Relaxed structures: amorphous La92Hf8 oxynitride with 8% N

A learned potential made each cell by melting and quenching, and DFT then relaxed it at 0 K.

A cell of the glass, with its volume free (Hf3La37N5O54), relaxed in r2SCAN+rVV10:
99
Lattice="11.9011 0 0 0 11.9011 0 0 0 11.9011" pbc="T T T"
O 1.982 3.611 0.014
O 9.517 1.529 0.052
O 4.575 9.767 0.098
La 11.376 9.577 0.284
O 7.983 5.077 0.67
La 11.662 1.99 0.944
La 4.983 1.429 1.152
O 9.865 7.607 1.159
La 2.689 10.957 1.267
O 0.799 6.017 1.382
Hf 8.368 8.911 1.479
La 5.249 8.122 1.571
O 6.837 10.345 1.736
La 10.319 5.339 1.759
La 8.364 0.4 1.909
La 6.032 4.669 2.004
O 1.782 1.195 2.109
La 2.192 4.111 2.125
La 2.075 7.734 2.074
O 6.999 2.456 2.162
O 0.838 9.788 2.19
O 9.62 10.183 2.446
O 3.923 6.077 2.505
O 4.281 3.155 2.624
O 7.235 7.807 2.8
O 10.402 1.185 2.861
O 11.843 3.78 2.9
O 3.83 9.349 3.018
O 4.673 0.402 3.311
La 11.283 11.122 3.763
O 9.757 5.463 4.017
La 6.044 10.343 4.057
La 2.591 1.228 4.222
O 1.823 7.339 4.261
O 7.353 0.26 4.353
O 6.167 4.815 4.352
La 6.008 2.29 4.51
La 7.789 6.559 4.742
La 10.387 2.969 4.755
La 3.86 5.567 4.806
O 1.547 11.138 4.952
La 0.029 6.093 5.121
O 3.456 3.058 5.437
O 0.513 1.852 5.49
La 2.791 9.201 5.493
O 8.214 2.696 5.709
O 7.496 8.864 5.704
N 10.25 11.331 5.967
O 4.787 10.433 6.123
N 4.416 7.34 6.24
O 1.953 5.384 6.297
La 8.182 0.559 6.611
N 10.848 7.504 6.609
N 10.878 4.343 6.84
O 5.972 1.577 6.946
O 7.938 5.74 6.859
La 1.589 3.222 7.038
La 0.319 11.788 7.016
La 9.331 9.385 7.128
La 5.917 8.625 7.458
Hf 9.825 6.063 7.597
La 7.119 3.731 7.702
O 1.855 9.997 7.666
La 4.528 0.052 7.826
La 3.463 6.023 8.088
O 2.757 1.406 8.371
O 7.83 10.876 8.573
O 8.852 7.664 8.718
La 0.365 8.393 8.726
O 11.684 1.377 8.918
O 8.614 2.073 8.92
O 5.076 4.442 8.933
O 11.111 10.399 8.907
La 10.605 3.367 9.132
O 1.975 4.319 9.156
O 10.913 5.783 9.274
O 5.057 7.412 9.262
O 4.692 10.091 9.282
O 2.256 7.319 9.519
O 8.06 4.802 9.658
La 9.701 0.027 10.022
La 1.583 11.704 9.974
La 3.498 2.945 10.245
Hf 3.603 8.687 10.48
La 5.974 5.876 10.612
La 9.261 6.794 10.776
O 11.479 7.735 10.844
La 0.881 5.614 10.889
La 6.627 10.42 10.885
N 1.915 9.679 11.19
O 3.306 0.777 11.344
La 7.859 2.985 11.348
O 6.767 0.732 11.63
O 10.869 4.167 11.595
O 11.861 11.876 11.617
O 5.414 3.628 11.743
O 4.026 7.089 11.747
O 8.976 10.213 11.676
O 7.153 8.054 11.798

A cell of the glass, with its volume free (Hf3La36N4O54), relaxed in r2SCAN+rVV10:
97
Lattice="11.9736 0 0 0 11.9736 0 0 0 11.9736" pbc="T T T"
Hf 1.384 6.072 0.145
O 8.873 8.041 0.147
O 8.251 0.767 0.24
O 8.84 3.792 0.245
N 5.53 8.67 0.262
La 1.918 2.789 0.566
O 11.494 11.096 0.907
La 4.515 6.643 1.131
La 0.633 9.183 1.09
O 0.358 4.666 1.197
O 6.643 5.779 1.402
O 2.885 9.698 1.402
O 3.446 4.296 1.907
O 2.009 6.854 1.912
O 6.1 2.754 1.999
La 10.333 3.538 2.105
La 5.208 10.065 2.065
O 9.557 5.955 2.224
La 7.963 7.761 2.245
O 7.666 10.398 2.329
La 7.569 1.04 2.483
N 1.592 1.871 2.774
O 5.083 0.235 3.123
La 11.965 0.226 3.074
O 9.927 1.376 3.062
O 4.925 7.984 3.132
La 3.961 2.316 3.243
La 1.57 4.915 3.431
La 6.67 4.581 3.462
O 0.638 9.87 3.651
La 2.502 8.4 3.76
O 8.648 3.698 3.907
O 9.579 8.448 4.066
O 11.384 4.272 4.194
O 7.328 6.598 4.439
La 9.703 6.04 4.644
O 0.74 7.105 4.691
La 8.442 10.522 4.66
O 7.367 0.631 4.962
O 5.395 3.355 5.014
O 2.665 3.494 5.073
O 3.441 6.074 5.168
La 5.011 11.547 5.408
O 11.472 0.726 5.541
La 5.427 7.583 5.503
La 11.354 8.935 5.49
O 3.711 9.452 5.471
La 10.023 2.7 5.552
O 6.545 9.704 5.66
La 1.375 1.922 6.189
Hf 4.142 4.343 6.292
O 3.084 0.433 6.53
La 1.165 5.939 6.705
O 9.38 10.188 6.7
O 8.847 4.627 6.791
O 10.817 6.903 6.8
La 7.02 1.934 6.928
O 11.625 3.946 7.095
O 5.192 5.887 7.227
O 0.319 9.884 7.534
La 2.65 9.995 7.504
O 9.225 1.58 7.642
N 5.816 0.149 7.652
O 5.138 3.185 7.715
O 2.612 4.284 7.748
La 10.714 11.785 7.748
Hf 10.21 5.35 8.107
La 7.019 10.192 8.073
O 2.133 7.727 8.158
O 0.808 1.264 8.427
La 6.913 4.865 8.519
La 3.924 1.275 8.765
O 0.121 5.934 8.953
O 5.249 8.782 9.051
O 8.864 6.355 9.326
La 0.091 8.203 9.292
La 0.65 3.491 9.376
La 3.661 6.022 9.353
O 3.066 11.162 9.389
O 10.339 4.091 9.71
O 7.25 2.959 9.773
O 8.023 9.941 10.048
O 10.47 11.8 10.09
La 9.356 2.065 10.442
N 5.711 5.616 10.43
La 0.815 0.07 10.63
La 6.955 7.861 10.571
O 2.783 1.604 10.8
O 1.122 9.633 10.809
O 2.132 4.677 10.881
La 3.65 9.437 10.898
O 11.886 2.194 11.343
O 2.892 7.228 11.273
La 9.793 5.907 11.641
O 11.828 7.2 11.625
La 6.494 3.777 11.86
La 9.168 10.685 11.871

A cell of the glass, with its volume free (Hf3La37N5O54), relaxed in r2SCAN+rVV10:
99
Lattice="11.8442 0 0 0 11.8442 0 0 0 11.8442" pbc="T T T"
O 3.263 10.809 0.149
O 10.012 4.61 0.35
O 4.455 8.24 0.307
O 5.144 2.095 0.499
O 2.239 2.197 0.55
N 6.166 10.909 0.637
O 7.821 2.635 0.907
O 1.52 5.151 0.993
O 11.831 7.86 1.352
La 9.536 6.578 1.591
O 4.089 4.471 1.694
N 7.305 5.683 1.728
N 9.748 11.69 1.674
La 4.152 0.534 1.75
La 9.929 2.307 1.803
O 8.59 8.786 1.926
La 2.617 9.262 1.852
Hf 2.326 3.559 2.143
O 0.991 11.113 2.133
La 6.062 7.729 2.158
La 6.117 3.48 2.376
La 10.927 9.704 2.66
La 7.65 11.136 2.668
O 0.419 2.737 2.8
La 1.075 6.571 2.964
O 3.525 7.477 3.153
O 5.94 1.023 3.393
O 3.132 2.061 3.38
O 3.283 10.724 3.523
O 6.189 9.534 3.597
O 8.699 3.081 3.836
O 10.685 5.931 3.752
O 2.129 4.715 3.904
La 1.337 0.667 3.994
O 0.873 8.67 3.957
O 6.37 6.806 4.455
La 8.121 5.265 4.75
O 9.827 9.394 4.67
O 5.766 3.861 4.888
La 11.817 3.902 4.882
La 4.214 6.075 4.958
La 5.15 11.169 4.951
O 7.754 11.397 5.07
La 7.593 8.75 5.382
O 11.565 1.517 5.491
La 7.505 1.922 5.526
La 2.359 9.514 5.574
La 3.822 2.66 5.729
La 11.057 7.813 6.02
N 2.764 0.5 6.18
La 10.064 11.35 6.185
O 2.626 7.392 6.408
O 0.304 9.995 6.375
O 1.849 3.653 6.46
O 8.893 6.892 6.468
O 11.603 5.542 6.592
O 5.634 9.444 6.599
O 8.162 3.975 6.695
O 5.546 0.699 6.82
O 4.743 5.843 7.326
O 8.564 0.902 7.366
O 8.648 9.688 7.361
La 0.911 1.819 7.623
Hf 3.747 0.234 8.044
O 3.121 10.085 8.009
La 9.896 4.976 8.072
La 1.738 5.59 8.071
La 6.952 11.077 8.124
O 11.22 0.122 8.21
O 4.085 2.414 8.159
La 6.19 4.278 8.243
La 4.393 8.058 8.227
O 11.052 8.167 8.438
O 11.161 3.117 8.729
La 0.699 10.167 8.718
La 8.601 7.981 8.94
O 7.861 5.779 9.159
O 2.185 0.664 9.323
La 9.672 1.44 9.383
O 11.666 5.651 9.592
O 6.145 9.043 9.644
O 2.567 7.247 9.701
O 5.091 11.74 9.747
O 7.655 2.842 9.751
O 2.327 4.307 10.045
O 8.327 11.415 10.073
La 3.706 2.553 10.467
O 5.263 4.642 10.466
La 0.032 7.643 10.779
N 11.618 10.078 10.937
La 0.183 3.925 11.117
O 9.513 7.706 11.111
Hf 5.013 10.033 11.151
La 6.899 1.099 11.28
La 7.725 4.674 11.338
O 11.019 1.813 11.433
La 3.611 5.904 11.508
La 9.305 10.088 11.67
La 0.792 0.169 11.833

A cell of the glass, with its volume free (Hf4La37N5O56), relaxed in r2SCAN+rVV10:
102
Lattice="12.0871 0 0 0 12.0871 0 0 0 12.0871" pbc="T T T"
O 2.605 7.091 0.145
O 8.566 2.98 0.487
La 7.38 9.633 0.639
La 10.878 2.548 0.68
La 4.663 3.881 0.865
La 1.141 5.246 0.868
La 3.743 11.986 0.888
La 0.088 11.187 0.997
O 9.857 10.514 1.053
La 7.135 1.184 1.311
La 10.53 7.97 1.353
La 8.407 5.163 1.464
O 6.099 5.605 1.471
O 5.72 11.114 1.504
O 1.656 0.714 1.554
La 4.362 7.507 1.562
O 0.612 8.902 1.564
O 8.295 7.559 1.818
O 10.732 5.617 1.99
O 4.932 1.721 2.321
O 3.428 5.374 2.315
O 0.836 3.64 2.557
O 3.561 9.535 2.566
O 7.683 9.948 3
N 10.316 2.025 3.067
O 11.943 11.26 3.322
O 7.2 3.273 3.361
La 9.629 11.189 3.534
O 7.485 0.58 3.63
La 0.832 1.305 3.733
O 10.147 8.821 3.652
La 5.424 10.267 3.711
O 6.059 7.781 3.818
La 1.66 9.758 3.918
La 11.202 4.4 4.034
La 5.849 5.341 3.997
Hf 8.095 8.184 3.95
Hf 5.678 1.867 4.242
La 2.541 4.47 4.295
Hf 8.736 2.167 4.388
O 9.011 6.42 4.594
O 2.234 11.771 4.724
N 4.602 3.402 4.923
O 5.164 0.082 5.169
N 0.774 6.052 5.171
O 3.924 6.236 5.333
O 0.843 3.019 5.392
La 11.119 7.624 5.396
O 9.387 0.597 5.623
O 9.517 3.607 5.584
O 3.804 9.34 5.697
N 7.731 9.218 5.82
O 7.036 2.041 5.927
O 6.565 5.657 6.142
O 0.77 8.956 6.059
La 7.299 11.66 6.3
La 2.376 7.185 6.508
La 5.72 7.909 6.589
La 3.425 11.414 6.674
La 8.736 5.575 6.878
La 5.537 3.735 7.142
La 0.986 3.733 7.625
La 9.339 2.155 7.703
O 10.479 7.497 7.722
O 5.418 10.694 8.089
O 7.821 3.919 8.174
O 7.484 7.231 8.231
La 8.772 9.054 8.239
O 10.805 3.941 8.287
O 3.351 4.173 8.255
O 8.433 11.416 8.354
O 2.151 10.533 8.468
O 1.07 6.013 8.586
La 0.433 8.777 8.557
O 4.634 7.51 8.73
O 1.7 1.75 8.786
O 5.583 2.045 8.764
La 6.391 0.179 9.733
O 8.604 1.577 9.791
La 4.057 9.601 9.836
La 3.649 2.488 9.933
La 3.159 5.973 9.898
O 2.197 8.197 9.889
La 10.895 5.616 9.975
La 1.332 11.956 10.084
La 6.717 6.938 10.381
O 3.883 0.074 10.505
La 7.412 3.454 10.461
O 8.257 9.035 10.521
N 11.894 9.925 10.463
O 5.403 4.929 10.61
La 9.673 11.399 10.657
O 8.602 5.569 11.126
O 11.381 0.692 11.451
O 11.769 4.183 11.457
O 2.805 4.093 11.583
O 11.93 7.078 11.594
O 5.712 2.062 11.67
O 5.402 8.467 11.692
Hf 1.273 8.566 11.691
O 7.629 11.731 11.672
O 2.293 10.361 11.829

A cell of the glass, with its volume free (Hf3La37N5O54), relaxed in r2SCAN+rVV10:
99
Lattice="12.0763 0 0 0 12.0763 0 0 0 12.0763" pbc="T T T"
O 9.675 9.977 0.228
O 3.646 7.575 0.559
O 6.108 9.337 0.551
O 4.99 2.938 0.684
O 2.958 4.888 0.827
N 0.716 7.302 1.016
O 0.285 10.719 0.992
O 7.25 0.46 1.186
O 8.918 3.133 1.199
O 9.786 6.984 1.395
O 1.711 2.206 1.511
O 10.821 0.792 1.598
O 3.211 10.767 1.601
La 11.463 3.045 1.722
La 8.359 5.296 1.881
Hf 2.355 6.555 1.868
O 6.104 6.235 2.311
La 5.107 8.389 2.319
La 10.399 10.482 2.346
La 1.529 0.089 2.378
La 5.212 11.991 2.39
La 3.563 3.293 2.637
La 8.569 1.677 3.035
O 10.44 4.633 2.983
La 11.369 6.642 3.057
O 1.878 5.053 3.324
O 3.433 1.072 3.533
N 2.881 7.595 3.635
O 5.684 10.197 3.809
O 10.975 8.856 3.884
O 9.33 11.672 4
O 6.468 0.994 4.068
O 7.685 3.771 4.154
O 8.775 6.442 4.238
O 10.558 2.277 4.438
O 0.681 11.488 4.479
O 4.334 4.303 4.682
La 1.129 9.126 4.749
La 6.619 5.91 4.786
Hf 3.021 5.852 4.889
La 9.807 4.284 5.347
La 7.458 11.254 5.315
O 11.221 6.239 5.521
La 11.044 0.527 5.739
O 4.653 6.78 5.718
La 9.579 8.128 5.663
La 6.226 2.617 5.839
La 2.808 0.339 5.852
O 7.181 8.362 5.934
La 4.842 9.083 5.867
O 2.782 9.995 5.962
O 8.146 1.341 6.418
O 2.159 5.654 6.658
O 0.137 8.753 6.819
O 9.231 10.451 6.798
N 1.167 1.638 6.995
O 4.348 1.786 6.971
O 6.765 4.836 6.996
O 5.931 10.935 7.151
La 2.559 3.378 7.731
La 11.899 6.274 7.749
O 10.127 4.488 7.792
La 4.861 6.055 8.054
O 9.534 7.689 8.099
O 4.29 8.304 8.15
O 2.522 11.507 8.079
O 11.092 0.205 8.197
La 7.463 9.174 8.23
La 2.159 9.239 8.396
La 10.917 9.816 8.512
La 8.637 0.595 8.558
Hf 1.059 0.6 8.833
La 8.336 5.601 9.044
La 4.733 11.968 9.013
O 0.89 4.435 9.08
O 6.62 7.181 9.326
O 2.802 1.676 9.506
O 9.023 10.605 9.669
N 0.662 7.806 9.799
O 6.688 0.858 9.94
O 6.187 10.167 9.89
La 10.979 3.524 9.975
N 3.798 5.218 9.984
O 0.512 10.883 9.974
O 3.388 10.007 10.339
O 10.204 5.782 10.422
O 0.343 1.596 10.541
O 9.429 1.697 10.491
La 4.982 8.449 10.666
La 1.614 5.926 10.811
O 7.251 4.615 11.094
La 2.27 2.827 11.416
La 10.978 12.029 11.39
La 10.734 7.685 11.565
La 7.576 10.801 11.646
La 7.316 2.343 11.67
O 0.226 4.053 11.866
La 5.128 5.174 11.929
La 1.863 9.506 12.031

A cell of the glass, with its volume free (Hf3La36N4O54), relaxed in r2SCAN+rVV10:
97
Lattice="11.8538 0 0 0 11.8538 0 0 0 11.8538" pbc="T T T"
Hf 9.686 5.38 0.196
La 11.756 9.057 0.307
O 3.522 11.399 0.262
N 8.442 0.725 0.356
O 1.435 2.267 0.505
O 11.517 11.547 0.461
La 5.993 0.02 0.63
O 1.612 7.283 0.563
O 8.353 3.889 0.732
N 11.354 4.382 0.691
O 4.399 5.232 0.742
La 3.222 8.963 0.968
La 1.998 4.903 1.053
La 10.798 2.108 1.446
La 5.982 3.679 1.373
La 6.696 7.464 1.531
O 7.21 9.778 1.74
La 9.241 10.816 1.698
O 9.073 6.482 1.799
La 2.55 0.806 2.193
O 4.811 1.803 2.159
O 11.048 9.27 2.426
O 4.447 8.017 2.68
O 2.026 10.294 2.682
O 6.309 5.501 2.937
O 0.41 1.317 3.281
O 2.191 4.72 3.381
O 5.263 11.023 3.379
O 9.907 3.036 3.452
La 10.294 7.443 3.585
La 8.33 4.779 3.868
La 4.142 6.018 3.863
O 9.603 11.355 3.988
La 0.106 10.828 4.097
O 8.116 7.621 4.236
La 7.154 9.954 4.282
La 5.289 1.297 4.422
La 3.612 9.763 4.442
La 0.243 3.545 4.511
O 3.075 0.328 4.612
O 7 2.985 4.599
La 8.979 1.459 5.132
O 11.05 5.691 5.114
O 2.829 7.492 5.224
O 11.41 8.736 5.244
O 6.971 0.182 5.487
O 5.428 8.606 5.525
O 8.036 5.124 6.245
O 4.905 5.753 6.173
O 1.51 2.929 6.318
La 0.813 7.039 6.252
O 10.431 2.95 6.356
O 8.033 9.582 6.398
La 7.342 7.393 6.52
O 0.781 11.144 6.58
La 2.59 0.953 6.734
O 4.576 2.091 6.795
La 6.212 3.788 6.929
Hf 4.151 7.586 6.921
La 10.204 9.688 7.199
N 9.483 0.227 7.313
O 3.291 9.432 7.271
La 9.985 5.004 7.562
La 11.382 1.322 7.782
La 7.312 11.491 7.765
O 9.322 7.281 7.863
La 2.654 4.282 7.995
O 2.748 6.669 8.042
O 0.374 8.427 8.042
O 0.36 5.225 8.247
Hf 1.494 10.091 8.33
O 5.55 7.741 8.426
O 6.986 2.135 8.517
O 4.879 4.21 8.938
O 3.02 11.595 8.866
O 8.552 9.922 9.073
O 1.896 2.305 9.155
N 0.047 11.132 9.301
La 4.798 1.783 9.47
La 4.515 9.762 9.588
La 1.106 7 9.899
O 10.618 1.908 10.048
O 9.59 4.612 10.037
O 5.872 11.553 10.012
La 8.677 7.881 10.094
O 2.172 9.218 10.182
La 0.182 3.686 10.33
O 2.272 5.073 10.428
La 4.947 6.075 10.431
La 9.803 11.475 10.363
La 8.221 2.648 10.559
La 1.556 0.411 10.794
O 10.719 7.01 11.027
O 7.16 6.4 11.272
O 5.936 2.299 11.355
O 4.967 8.344 11.447
O 9.592 9.443 11.616
